Relaxed crystal structures

Na3NbO4 (P-43m), relaxed in r2SCAN:
{"group": "P-43m", "cell": {"a": 5.017}, "sites": [["Nb", "1a", 0, 0, 0], ["Na", "3c", 0, 0.5, 0.5], ["O", "4e", 0.2138, 0.2138, 0.2138]]}
